Relaxed structures: Fm-3m PbTe(100) on Pnma Sr3GeO(010)

5 cells of PbTe(100) on 2 of Sr3GeO(010), with [031] along [10-1]; the film is strained by −2.0% and −2.2% in the plane and +0.3% along its normal. The learned potential PET-MAD placed the film on the substrate, for up to three pairs of terminations. DFT then relaxed up to 6 Å on each side of the interface, with the rest of the substrate held and the rest of the film rigid, and the same atoms of each slab alone.

The interface (20 Ge, 20 O, 35 Pb, 60 Sr and 35 Te atoms), relaxed in r2SCAN+rVV10:
170
Lattice="7.1166 7.1282 0 -7.1166 7.1282 0 0 0 60.48" pbc="T T F"
O -3.478 3.915 6.528
O 3.639 3.915 6.528
Sr -1.606 5 6.726
Sr -1.606 12.128 6.726
Sr -5.075 5.384 6.769
Sr 2.041 5.384 6.769
Sr -3.649 9.92 8.556
Sr 3.467 9.92 8.556
Sr -0.098 0.613 8.831
Ge -3.261 6.902 8.842
Ge 3.856 6.902 8.842
Sr -0.098 7.742 8.831
Ge 0.242 3.669 8.882
Ge 0.242 10.797 8.882
Sr -1.58 5.107 10.978
Sr -5.11 5.509 10.964
Sr 2.006 5.509 10.964
Sr -1.58 12.235 10.978
O 0.027 0.052 11.3
O 0.027 7.18 11.3
O -3.538 10.638 11.372
O 3.579 10.637 11.372
Sr 1.606 1.997 11.662
Sr -1.987 8.707 11.657
Sr 5.129 8.707 11.657
Sr 1.606 9.125 11.662
Ge -0.117 3.537 13.856
Sr -3.513 3.969 13.856
Sr 3.603 3.969 13.856
Sr 0.045 6.723 13.856
Ge -3.675 7.155 13.856
Ge 3.441 7.155 13.856
Ge -0.117 10.665 13.856
Sr 0.045 13.851 13.856
Sr 1.608 1.954 16.078
Sr -1.95 8.738 16.078
Sr 5.166 8.738 16.078
Sr 1.608 9.082 16.078
O 0 0 16.373
O -3.558 3.564 16.373
O 3.558 3.564 16.373
O 0 7.128 16.373
Sr -1.608 5.174 16.667
Sr -5.166 5.518 16.667
Sr 1.95 5.518 16.667
Sr -1.608 12.302 16.667
Sr -0.045 0.405 18.89
Ge 0.117 3.591 18.89
Ge -3.441 7.101 18.89
Ge 3.675 7.101 18.89
Sr -0.045 7.533 18.89
Sr -3.603 10.287 18.89
Sr 3.513 10.287 18.89
Ge 0.117 10.719 18.89
Sr -1.608 5.174 21.113
Sr -5.166 5.518 21.113
Sr 1.95 5.518 21.113
Sr -1.608 12.302 21.113
O 0 0 21.407
O -3.558 3.564 21.407
O 3.558 3.564 21.407
O 0 7.128 21.407
Sr 1.608 1.954 21.702
Sr -1.95 8.738 21.702
Sr 5.166 8.738 21.702
Sr 1.608 9.082 21.702
Ge -0.117 3.537 23.924
Sr -3.513 3.969 23.924
Sr 3.603 3.969 23.924
Sr 0.045 6.723 23.924
Ge -3.675 7.155 23.924
Ge 3.441 7.155 23.924
Ge -0.117 10.665 23.924
Sr 0.045 13.851 23.924
Sr 1.745 1.792 26.203
Sr -1.872 8.863 26.227
Sr 5.294 8.866 26.225
Sr 1.743 8.967 26.219
O -3.574 3.59 26.414
O 3.539 3.565 26.405
O -0.024 7.136 26.461
O -0.014 14.199 26.461
Sr -5.315 5.349 26.689
Sr -1.76 5.296 26.69
Sr 1.809 5.364 26.682
Sr -1.768 12.383 26.718
Ge 0.058 3.375 28.456
Ge 3.578 7.272 28.509
Ge -3.549 7.122 28.686
Ge 0.008 10.781 28.86
Sr -0.014 0.169 29.032
Sr -0.058 7.543 29.017
Sr 3.535 10.414 29.183
Sr -3.765 10.276 29.26
Sr -0.415 3.96 31.347
O -2.758 3.927 31.389
Sr 3.313 6.311 31.351
O 3.672 3.946 31.522
Sr -3.518 6.14 31.699
Sr -1.079 10.532 31.923
Te 0.138 7.065 32.212
Pb 3.789 9.463 32.853
Pb 2.688 3.895 33.612
Te 1.934 11.331 34.195
Te 4.947 5.805 34.263
Te -3.365 8.348 34.322
Te -0.723 2.744 34.39
Pb -6.481 7.052 34.625
Pb -1.501 5.78 34.8
Pb -0.303 8.858 34.895
Te 1.901 4.153 37.519
Pb 4.662 5.617 37.515
Te -6.606 7.013 37.637
Pb 0.469 6.968 37.587
Te 3.314 8.437 37.61
Pb 1.943 11.217 37.576
Pb -0.988 2.713 37.697
Te -2.391 5.583 37.744
Pb -3.781 8.504 37.694
Te -0.949 9.922 37.735
Te -0.914 2.735 40.904
Pb 1.932 4.161 40.904
Pb -2.338 5.586 40.904
Te 4.779 5.586 40.904
Pb -6.608 7.012 40.904
Te 0.509 7.012 40.904
Te -3.761 8.438 40.904
Pb 3.355 8.438 40.904
Pb -0.915 9.863 40.904
Te 1.932 11.289 40.904
Pb -0.914 2.735 44.168
Te 1.932 4.161 44.168
Te -2.338 5.586 44.168
Pb 4.779 5.586 44.168
Te -6.608 7.012 44.168
Pb 0.509 7.012 44.168
Pb -3.761 8.438 44.168
Te 3.355 8.438 44.168
Te -0.915 9.863 44.168
Pb 1.932 11.289 44.168
Te -0.914 2.735 47.431
Pb 1.932 4.161 47.431
Pb -2.338 5.586 47.431
Te 4.779 5.586 47.431
Pb -6.608 7.012 47.431
Te 0.509 7.012 47.431
Te -3.761 8.438 47.431
Pb 3.355 8.438 47.431
Pb -0.915 9.863 47.431
Te 1.932 11.289 47.431
Te 1.927 4.158 50.703
Te -2.343 5.583 50.703
Te -6.613 7.009 50.703
Te 3.35 8.434 50.703
Te -0.919 9.86 50.703
Pb -0.917 2.736 50.828
Pb 4.776 5.588 50.828
Pb 0.506 7.013 50.828
Pb -3.764 8.439 50.828
Pb 1.929 11.29 50.828
Pb 1.934 4.162 53.793
Pb -2.336 5.588 53.793
Pb -6.606 7.014 53.793
Pb 3.357 8.439 53.793
Pb -0.913 9.865 53.793
Te -0.912 2.727 53.98
Te 4.781 5.578 53.98
Te 0.511 7.004 53.98
Te -3.759 8.43 53.98
Te 1.934 11.281 53.98

The strained slab of Fm-3m PbTe(100) alone (35 Pb and 35 Te atoms), relaxed in r2SCAN+rVV10:
70
Lattice="7.1166 7.1282 0 -7.1166 7.1282 0 0 0 33.6" pbc="T T F"
Te -0.937 2.737 6.999
Te 4.755 5.58 6.992
Te 0.492 7.008 6.994
Te -3.782 8.434 6.994
Te 1.91 11.283 6.994
Pb 1.908 4.172 7.173
Pb -2.36 5.603 7.177
Pb -6.633 7.031 7.179
Pb 3.336 8.453 7.172
Pb -0.937 9.876 7.174
Pb -0.934 2.729 10.14
Pb 4.761 5.579 10.141
Pb 0.493 7.004 10.141
Pb -3.778 8.429 10.141
Pb 1.913 11.281 10.139
Te 1.914 4.146 10.261
Te -2.359 5.575 10.264
Te -6.625 6.999 10.265
Te 3.337 8.425 10.264
Te -0.934 9.849 10.263
Te -0.932 2.732 13.531
Pb 1.914 4.158 13.531
Pb -2.356 5.584 13.531
Te 4.761 5.584 13.531
Pb -6.626 7.009 13.531
Te 0.491 7.009 13.531
Te -3.779 8.435 13.531
Pb 3.337 8.435 13.531
Pb -0.932 9.861 13.531
Te 1.914 11.286 13.531
Pb -0.932 2.732 16.795
Te 1.914 4.158 16.795
Te -2.356 5.584 16.795
Pb 4.761 5.584 16.795
Te -6.626 7.009 16.795
Pb 0.491 7.009 16.795
Pb -3.779 8.435 16.795
Te 3.337 8.435 16.795
Te -0.932 9.861 16.795
Pb 1.914 11.286 16.795
Te -0.932 2.732 20.059
Pb 1.914 4.158 20.059
Pb -2.356 5.584 20.059
Te 4.761 5.584 20.059
Pb -6.626 7.009 20.059
Te 0.491 7.009 20.059
Te -3.779 8.435 20.059
Pb 3.337 8.435 20.059
Pb -0.932 9.861 20.059
Te 1.914 11.286 20.059
Te 1.909 4.155 23.33
Te -2.361 5.581 23.33
Te -6.631 7.006 23.33
Te 3.333 8.432 23.33
Te -0.937 9.857 23.33
Pb -0.935 2.733 23.455
Pb 4.758 5.585 23.455
Pb 0.488 7.01 23.455
Pb -3.782 8.436 23.455
Pb 1.911 11.287 23.455
Pb 1.916 4.16 26.42
Pb -2.354 5.585 26.42
Pb -6.624 7.011 26.42
Pb 3.339 8.437 26.42
Pb -0.931 9.862 26.42
Te -0.93 2.724 26.608
Te 4.763 5.576 26.608
Te 0.493 7.001 26.608
Te -3.777 8.427 26.608
Te 1.916 11.278 26.608
